Relaxed structures from a DFT study of the reaction Ru(EtCp)(dmpd)* → Ru(EtCp)* + dmpd* on Ru(0001) precovered with 10.1 H per nm²

They can include metastable forms and reference structures, such as a clean host or a free molecule. Learned potentials proposed many of the starting structures, and made any amorphous part.

A slab (H16Ru100), relaxed in rev-vdW-DF2 with the first 50 atoms held:
116
Lattice="13.5531 0 0 -6.7765 11.7373 0 0 0 27.5" pbc="T T F"
Ru 0 1.565 6
Ru 2.711 1.565 6
Ru 5.421 1.565 6
Ru 8.132 1.565 6
Ru 10.842 1.565 6
Ru -1.355 3.912 6
Ru 1.355 3.912 6
Ru 4.066 3.912 6
Ru 6.777 3.912 6
Ru 9.487 3.912 6
Ru -2.711 6.26 6
Ru 0 6.26 6
Ru 2.711 6.26 6
Ru 5.421 6.26 6
Ru 8.132 6.26 6
Ru -4.066 8.607 6
Ru -1.355 8.607 6
Ru 1.355 8.607 6
Ru 4.066 8.607 6
Ru 6.776 8.607 6
Ru -5.421 10.955 6
Ru -2.711 10.955 6
Ru 0 10.955 6
Ru 2.711 10.955 6
Ru 5.421 10.955 6
Ru 1.355 0.782 8.138
Ru 4.066 0.782 8.138
Ru 6.777 0.782 8.138
Ru 9.487 0.782 8.138
Ru 12.198 0.782 8.138
Ru 0 3.13 8.138
Ru 2.711 3.13 8.138
Ru 5.421 3.13 8.138
Ru 8.132 3.13 8.138
Ru 10.843 3.13 8.138
Ru -1.355 5.477 8.138
Ru 1.355 5.477 8.138
Ru 4.066 5.477 8.138
Ru 6.777 5.477 8.138
Ru 9.487 5.477 8.138
Ru -2.711 7.825 8.138
Ru 0 7.825 8.138
Ru 2.711 7.825 8.138
Ru 5.421 7.825 8.138
Ru 8.132 7.825 8.138
Ru -4.066 10.172 8.138
Ru -1.355 10.172 8.138
Ru 1.355 10.172 8.138
Ru 4.066 10.172 8.138
Ru 6.777 10.172 8.138
Ru 0.004 1.562 10.257
Ru 2.713 1.557 10.262
Ru 5.416 1.562 10.251
Ru 8.132 1.563 10.265
Ru 10.846 1.563 10.269
Ru -1.352 3.911 10.27
Ru 1.362 3.91 10.262
Ru 4.068 3.909 10.271
Ru 6.776 3.913 10.263
Ru 9.489 3.912 10.271
Ru -2.71 6.259 10.269
Ru 0 6.259 10.269
Ru 2.713 6.257 10.262
Ru 5.421 6.259 10.265
Ru 8.132 6.26 10.267
Ru -4.067 8.61 10.258
Ru -1.355 8.609 10.257
Ru 1.358 8.607 10.256
Ru 4.067 8.608 10.26
Ru 6.776 8.608 10.263
Ru -5.415 10.957 10.261
Ru -2.711 10.955 10.269
Ru -0.002 10.958 10.267
Ru 2.71 10.954 10.269
Ru 5.424 10.95 10.263
Ru 1.361 0.779 12.323
Ru 4.066 0.782 12.323
Ru 6.746 0.789 12.341
Ru 2.716 3.09 12.346
Ru 5.427 3.091 12.342
Ru -4.067 10.181 12.326
Ru -1.361 10.175 12.326
Ru 6.815 10.189 12.345
Ru 9.47 0.792 12.392
Ru 12.233 0.777 12.363
Ru 0.023 3.099 12.363
Ru 8.115 3.118 12.362
Ru 10.844 3.131 12.394
Ru -1.355 5.475 12.392
Ru 1.353 5.454 12.392
Ru 4.065 5.454 12.394
Ru 6.781 5.452 12.391
Ru 9.493 5.478 12.391
Ru 2.694 7.836 12.386
Ru 5.442 7.835 12.389
Ru -2.71 7.865 12.362
Ru -0.016 7.857 12.364
Ru 8.146 7.855 12.362
Ru 1.314 10.168 12.368
Ru 4.085 10.186 12.393
H -1.309 2.318 13.428
H 9.466 2.333 13.434
H -2.71 4.699 13.442
H 0.021 4.682 13.426
H 2.709 4.669 13.425
H 5.415 4.668 13.422
H 8.111 4.688 13.434
H 4.064 7.045 13.403
H -4.061 7.101 13.42
H -1.357 7.1 13.42
H 1.351 7.06 13.41
H 6.777 7.06 13.413
H 2.694 9.388 13.412
H 5.443 9.404 13.422
H 1.303 11.73 13.417
H 4.081 11.729 13.419
